Relaxed surfaces of MgAl2S4 (Fd-3m)

Miller indices refer to the conventional cell with roughly a = 10.2 Å. A slab's termination, or an adsorbate's site, needn't be the most stable one. Unless it was free, the lattice is the bulk crystal's, which may come from another functional.

A (100) slab (24 Al, 12 Mg and 48 S atoms), relaxed in r2SCAN with the first 30 atoms held:
84
Lattice="7.2007 0 0 0 14.4014 0 0 0 29.595" pbc="T T F"
Mg 3.6 1.8 12.252
Mg 3.6 9.001 12.252
S 0 3.771 13.404
S 0 7.03 13.404
S 0 10.972 13.404
S 0 14.231 13.404
Al 1.8 5.401 13.525
Al 5.401 5.401 13.525
Al 1.8 12.601 13.525
Al 5.401 12.601 13.525
S 3.6 3.771 13.645
S 3.6 7.03 13.645
S 3.6 10.972 13.645
S 3.6 14.231 13.645
Mg 0 1.8 14.798
Mg 0 9.001 14.798
S 1.971 5.401 15.95
S 5.23 5.401 15.95
S 1.971 12.601 15.95
S 5.23 12.601 15.95
Al 3.6 0 16.07
Al 3.6 3.6 16.07
Al 3.6 7.201 16.07
Al 3.6 10.801 16.07
S 1.971 1.8 16.191
S 5.23 1.8 16.191
S 1.971 9.001 16.191
S 5.23 9.001 16.191
Mg 0 5.401 17.343
Mg 0 12.601 17.343
S 1.943 10.882 7.768
S 5.258 10.882 7.766
Mg 0 12.192 7.894
S 3.601 0.241 8.217
S 3.601 3.356 8.226
S 3.601 7.575 8.185
S 0 7.478 8.426
S 0 0.11 8.509
S 0.001 3.3 8.491
Al 1.797 8.859 8.632
Al 5.403 8.859 8.633
Al 1.905 1.813 8.696
Al 5.297 1.812 8.696
Mg 3.602 12.329 9.105
Mg 3.601 5.413 9.472
Al 0 3.607 10.858
Al 0 7.142 10.931
S 1.574 9.068 10.918
S 5.627 9.068 10.918
Al 0 14.336 10.93
S 1.596 1.765 10.985
S 5.605 1.765 10.985
S 1.656 5.421 11.038
S 5.545 5.42 11.038
S 1.675 12.558 11.024
S 5.526 12.558 11.023
Al 0.001 10.89 11.179
S 3.637 0.116 18.492
S 3.619 3.443 18.525
S 0.002 0.195 18.605
Al 1.893 1.728 18.618
S 0.038 3.375 18.567
S 3.601 7.321 18.57
Al 5.364 9.055 18.619
S 3.576 10.649 18.56
Al 5.388 1.809 18.669
S 7.132 7.406 18.657
Al 1.854 8.945 18.713
S 0.035 10.616 18.653
Mg 3.452 5.273 20.123
Mg 3.44 12.645 20.085
Al 0.293 3.268 20.826
Al 6.91 11.271 20.833
Al 7.196 0.049 20.905
Al 7.107 7.116 20.941
S 1.823 1.632 21.024
S 5.675 1.925 21.115
S 5.714 9.28 21.107
S 1.659 8.737 21.155
S 1.272 5.246 21.407
S 5.468 12.882 21.38
S 1.42 12.601 21.458
S 5.185 6.016 21.702
Mg 3.828 7.978 21.689

A (310) slab (56 Al, 28 Mg and 112 S atoms), relaxed in r2SCAN:
196
Lattice="10.1833 0 0 0 32.2025 0 0 0 25.7437" pbc="T T F"
S 8.025 27.63 6.936
S 7.373 3.757 7.004
S 2.152 27.379 7.174
S 3.031 3.529 7.252
S 5.623 21.686 7.646
S 5.376 6.12 7.694
S 9.651 14.227 7.705
Al 0.066 27.787 7.69
Al 5.193 3.864 7.773
S 9.902 30.019 7.836
S 0.001 5.89 8.134
S 5.286 29.697 8.08
Mg 2.644 5.761 8.212
S 5.321 13.948 8.179
S 9.902 21.745 8.188
Mg 6.76 26.091 8.217
Al 7.665 29.581 8.209
Al 7.695 5.742 8.265
Mg 8.246 2.099 8.503
Al 7.581 21.934 8.505
S 2.932 0.277 8.603
Al 7.586 14.215 8.585
Mg 9.782 16.518 8.59
S 2.506 8.218 8.653
S 2.323 24.191 8.732
S 2.474 16.198 8.827
S 7.375 32.08 8.777
S 7.814 7.997 8.918
Mg 5.104 8.098 9.048
S 7.893 24.144 9.035
Al 5.054 31.787 8.997
Al 0.123 8.033 9.136
Al 4.793 16.031 9.247
S 7.416 16.355 9.233
Al 0.122 23.91 9.168
S 0.295 10.344 9.328
Mg 3.997 22.439 9.3
Al 2.478 26.509 9.276
Al 2.737 2.506 9.435
S 4.757 18.31 9.376
Mg 1.414 30.71 9.434
Mg 1.168 14.238 9.532
S 0.148 2.541 9.647
S 5.162 2.498 9.569
S 0.076 26.403 9.569
S 4.935 10.475 9.656
S 4.938 26.567 9.683
S 0.168 18.523 9.783
Al 2.556 10.277 9.881
Al 2.535 18.344 9.973
Al 0.118 4.825 10.41
S 7.849 4.987 10.445
Al 5.106 12.866 10.374
Al 0.031 20.908 10.409
S 2.651 28.835 10.436
Al 5.033 28.866 10.352
S 7.529 29.059 10.446
S 2.494 4.745 10.473
S 2.684 12.642 10.475
S 7.54 13.018 10.523
S 2.466 20.721 10.477
S 7.748 21.003 10.601
Mg 9.09 11.193 11.136
S 10.092 7.125 11.23
Mg 6.178 19.211 11.173
S 5.273 31.231 11.186
Al 7.685 31.366 11.166
Al 7.671 7.3 11.268
S 5.195 15.111 11.327
S 10.031 23.161 11.319
S 10.102 31.521 11.302
Mg 6.395 3.324 11.424
S 5.277 7.326 11.377
S 10.078 15.345 11.417
Al 7.659 15.393 11.441
Al 7.568 23.332 11.367
S 5.163 23.385 11.374
Mg 8.968 27.33 11.366
Al 0.048 1.633 11.948
S 2.446 1.85 11.863
S 2.666 25.939 11.896
S 7.809 1.468 12.03
Al 5.176 9.63 12.022
Al 5.014 25.718 12.043
S 7.587 9.544 12.124
S 2.746 9.775 12.111
Al 0.013 17.692 12.142
S 7.448 25.607 12.101
S 2.411 17.81 12.2
S 7.77 17.604 12.268
S 4.975 11.935 12.623
Mg 3.762 0.068 12.721
S 0.161 3.959 12.714
S 0.173 20.005 12.693
S 4.967 28.093 12.673
Al 2.564 4.04 12.819
Al 2.573 28.137 12.777
Mg 1.337 8.051 12.872
Al 2.564 12.061 12.925
Mg 1.434 24.152 12.872
S 0.161 12.142 13.03
Mg 3.762 16.034 13.023
Al 2.573 20.167 12.966
S 4.975 4.167 13.121
S 4.967 20.211 13.07
S 0.173 28.299 13.051
S 2.411 30.494 13.544
S 7.77 30.7 13.476
S 2.746 6.326 13.633
S 7.587 6.557 13.619
S 7.448 22.697 13.643
Al 0.013 30.612 13.602
Al 5.176 6.471 13.722
S 7.809 14.634 13.713
Al 5.014 22.586 13.7
Al 0.048 14.468 13.796
S 2.666 22.364 13.848
S 2.446 14.251 13.88
Al 7.659 0.709 14.302
S 10.078 0.757 14.327
Mg 6.395 12.777 14.32
S 5.195 0.99 14.417
S 5.277 8.775 14.366
S 10.102 16.783 14.441
Mg 8.968 20.973 14.378
S 5.163 24.919 14.37
Al 7.568 24.972 14.376
S 10.031 25.142 14.425
Al 7.671 8.802 14.476
S 10.092 8.976 14.513
Mg 9.09 4.908 14.607
Al 7.685 16.938 14.578
S 5.273 17.073 14.558
Mg 6.178 29.093 14.571
S 7.748 27.301 15.143
S 7.54 3.083 15.22
S 2.684 3.459 15.268
S 7.849 11.114 15.299
Al 0.118 11.276 15.333
S 2.494 11.357 15.27
S 7.529 19.245 15.298
S 2.651 19.468 15.307
Al 0.031 27.396 15.334
S 2.466 27.582 15.267
Al 5.106 3.236 15.37
Al 5.033 19.438 15.392
Al 2.535 29.96 15.77
Al 2.556 5.824 15.863
S 0.168 29.781 15.961
S 4.935 5.626 16.087
S 0.148 13.561 16.097
S 4.938 21.736 16.061
Mg 1.168 1.863 16.212
S 5.162 13.604 16.174
S 0.076 21.901 16.175
Al 2.737 13.595 16.308
Mg 1.414 17.594 16.31
S 0.295 5.757 16.415
Mg 3.997 25.865 16.444
S 4.757 29.994 16.368
Al 4.793 0.071 16.496
Al 2.478 21.795 16.468
S 7.416 31.949 16.511
Al 0.123 8.068 16.608
Al 0.122 24.393 16.576
Mg 5.104 8.003 16.696
Al 5.054 16.517 16.747
S 7.893 24.16 16.709
S 7.814 8.105 16.826
S 2.474 32.106 16.917
S 7.375 16.224 16.967
S 2.323 24.112 17.012
S 2.506 7.883 17.09
S 2.932 15.824 17.141
Al 7.586 1.887 17.158
Mg 8.246 14.002 17.241
Al 7.581 26.369 17.239
Mg 9.782 31.786 17.154
Mg 2.644 10.34 17.531
Al 7.695 10.359 17.479
Al 7.665 18.723 17.535
Mg 6.76 22.213 17.526
S 5.321 2.153 17.565
S 0.001 10.211 17.61
S 9.902 26.558 17.556
S 5.286 18.607 17.663
S 9.902 18.285 17.907
S 9.651 1.874 18.038
S 5.376 9.982 18.049
Al 5.193 12.238 17.971
Al 0.066 20.517 18.054
S 5.623 26.618 18.098
S 3.031 12.572 18.492
S 2.152 20.925 18.57
S 7.373 12.344 18.74
S 8.025 20.674 18.808
